Relaxed point defects in ScAsO4 (I41/amd)

Each is one defect in a periodic cell, named by the atoms that it adds and removes. Nearby atoms may have rearranged, and its site needn't be the most stable one. Unless it was free, the lattice is the bulk crystal's, which may come from another functional.

One Sc vacancy (As32O128Sc31, charge -3), loosely relaxed in r2SCAN:
191
Lattice="-13.4509 0 0 0 -13.4509 0 -6.7255 -6.7255 12.238" pbc="T T T"
O -8.764 -8.41 0.315
O -4.684 -8.41 0.317
O -11.307 -8.41 0.373
O -2.142 -8.411 0.372
O -11.332 -1.683 0.362
O -8.818 -1.683 0.357
O -4.632 -1.684 0.359
O -2.118 -1.684 0.36
As -10.084 -11.776 0.767
As -3.367 -11.777 0.765
Sc -6.724 -8.408 0.774
As -10.083 -5.042 0.767
As -3.366 -5.041 0.765
Sc -13.45 -1.683 0.756
Sc -6.725 -1.683 0.764
O -13.451 -13.093 1.212
O -6.726 -13.041 1.17
O -13.452 -10.549 1.156
O -6.727 -10.526 1.169
O -13.454 -6.266 1.155
O -6.726 -6.289 1.168
O -6.727 -3.775 1.172
O -13.451 -3.721 1.214
O -10.079 -13.043 1.887
O -3.369 -13.043 1.886
O -10.061 -10.532 1.904
O -3.388 -10.533 1.902
O -10.06 -6.287 1.902
O -3.387 -6.287 1.9
O -10.079 -3.776 1.887
O -3.369 -3.775 1.887
Sc -10.17 -8.41 2.223
Sc -3.281 -8.41 2.222
As -13.451 -11.77 2.278
As -6.726 -11.781 2.299
As -13.452 -5.045 2.278
As -6.726 -5.036 2.299
Sc -10.094 -1.683 2.299
Sc -3.357 -1.683 2.299
O -7.994 -8.407 2.687
O -5.457 -8.407 2.685
O -14.72 -1.682 2.72
O -12.181 -1.681 2.718
O -7.985 -1.683 2.708
O -5.466 -1.683 2.707
O -14.843 -8.405 2.915
O -12.062 -8.404 2.91
O -14.705 -11.797 3.434
O -12.196 -11.797 3.433
O -7.985 -11.792 3.424
O -5.465 -11.792 3.423
O -14.706 -5.019 3.434
O -12.196 -5.02 3.433
O -7.985 -5.026 3.424
O -5.465 -5.026 3.422
As -13.45 -15.134 3.832
As -6.725 -15.134 3.837
Sc -10.102 -11.762 3.823
Sc -3.348 -11.762 3.823
As -13.45 -8.406 3.798
As -6.725 -8.406 3.8
Sc -10.102 -5.056 3.823
Sc -3.348 -5.056 3.822
O -10.084 -13.872 4.231
O -3.367 -13.872 4.231
O -10.084 -2.944 4.229
O -3.367 -2.944 4.228
O -10.018 -9.69 4.255
O -3.435 -9.691 4.255
O -10.018 -7.125 4.258
O -3.436 -7.125 4.257
O -6.724 -9.665 4.937
O -6.725 -7.15 4.939
O -13.449 -13.875 4.96
O -6.725 -13.875 4.961
O -13.449 -9.666 4.967
O -13.45 -7.149 4.97
O -13.449 -2.941 4.96
O -6.724 -2.942 4.961
Sc -13.452 -11.744 5.332
As -10.07 -8.409 5.343
As -3.38 -8.408 5.341
Sc -13.453 -5.071 5.332
As -10.086 -15.134 5.355
As -3.361 -15.134 5.354
Sc -6.727 -11.763 5.362
Sc -6.727 -5.05 5.363
O -15.556 -11.773 5.76
O -11.348 -11.772 5.761
O -8.826 -11.784 5.764
O -4.627 -11.784 5.765
O -15.556 -5.04 5.76
O -11.348 -5.04 5.761
O -8.826 -5.028 5.764
O -4.627 -5.028 5.765
O -15.553 -15.135 6.477
O -11.344 -15.134 6.478
O -8.823 -15.135 6.474
O -4.623 -15.134 6.474
O -15.568 -8.409 6.47
O -11.333 -8.409 6.471
O -8.823 -8.41 6.493
O -4.626 -8.409 6.492
Sc -13.451 -8.408 6.828
Sc -13.449 -15.133 6.884
Sc -6.723 -15.131 6.94
As -16.815 -11.768 6.884
As -10.089 -11.768 6.884
Sc -6.724 -8.407 6.885
As -16.815 -5.045 6.884
As -10.089 -5.044 6.884
O -13.452 -17.237 7.292
O -6.727 -17.249 7.3
O -13.452 -13.028 7.29
O -6.726 -13.014 7.296
O -13.453 -10.507 7.295
O -6.727 -10.505 7.277
O -13.452 -6.307 7.294
O -6.726 -6.307 7.276
O -16.809 -17.237 8.008
O -10.091 -17.237 8.008
O -16.808 -13.029 8.005
O -10.091 -13.028 8.006
O -16.798 -10.507 8.004
O -10.102 -10.507 8.005
O -16.798 -6.309 8.002
O -10.103 -6.308 8.002
Sc -16.839 -15.132 8.435
Sc -10.062 -15.132 8.436
As -13.452 -11.769 8.414
As -6.725 -11.753 8.425
Sc -16.822 -8.407 8.405
Sc -10.083 -8.407 8.405
As -6.725 -5.061 8.427
As -13.452 -5.045 8.414
O -14.708 -15.131 8.808
O -12.192 -15.131 8.807
O -7.984 -15.129 8.801
O -5.466 -15.13 8.798
O -14.712 -8.406 8.807
O -12.193 -8.406 8.806
O -7.983 -8.406 8.832
O -5.469 -8.406 8.83
O -8.007 -18.569 9.514
O -5.442 -18.569 9.512
O -14.712 -18.501 9.54
O -12.19 -18.501 9.538
O -14.712 -11.767 9.54
O -12.19 -11.766 9.538
O -8.007 -11.702 9.514
O -5.442 -11.701 9.511
Sc -16.823 -18.483 9.946
Sc -10.077 -18.483 9.946
As -13.449 -15.132 9.937
Sc -16.822 -11.785 9.946
Sc -10.077 -11.785 9.946
As -13.452 -8.407 9.929
As -6.725 -15.132 9.969
As -6.725 -8.406 9.969
O -16.788 -16.389 10.331
O -10.115 -16.389 10.332
O -16.788 -13.878 10.333
O -10.115 -13.877 10.334
O -16.795 -9.667 10.343
O -10.108 -9.667 10.343
O -16.795 -7.148 10.345
O -10.109 -7.148 10.344
O -6.722 -16.524 10.851
O -6.72 -13.744 10.859
O -13.448 -16.403 11.048
O -13.448 -13.864 11.05
O -13.45 -9.667 11.059
O -6.723 -9.676 11.081
O -13.451 -7.149 11.061
O -6.724 -7.139 11.084
Sc -13.452 -18.49 11.469
Sc -6.725 -18.413 11.545
As -16.812 -15.134 11.486
As -10.089 -15.134 11.486
Sc -6.724 -11.852 11.544
Sc -13.451 -11.775 11.469
As -16.805 -8.408 11.467
As -10.097 -8.408 11.467
O -18.053 -18.522 11.868
O -15.543 -18.503 11.883
O -11.359 -18.504 11.883
O -8.848 -18.522 11.867
O -15.543 -11.763 11.883
O -11.359 -11.762 11.883
O -18.053 -11.744 11.868
O -8.847 -11.743 11.866
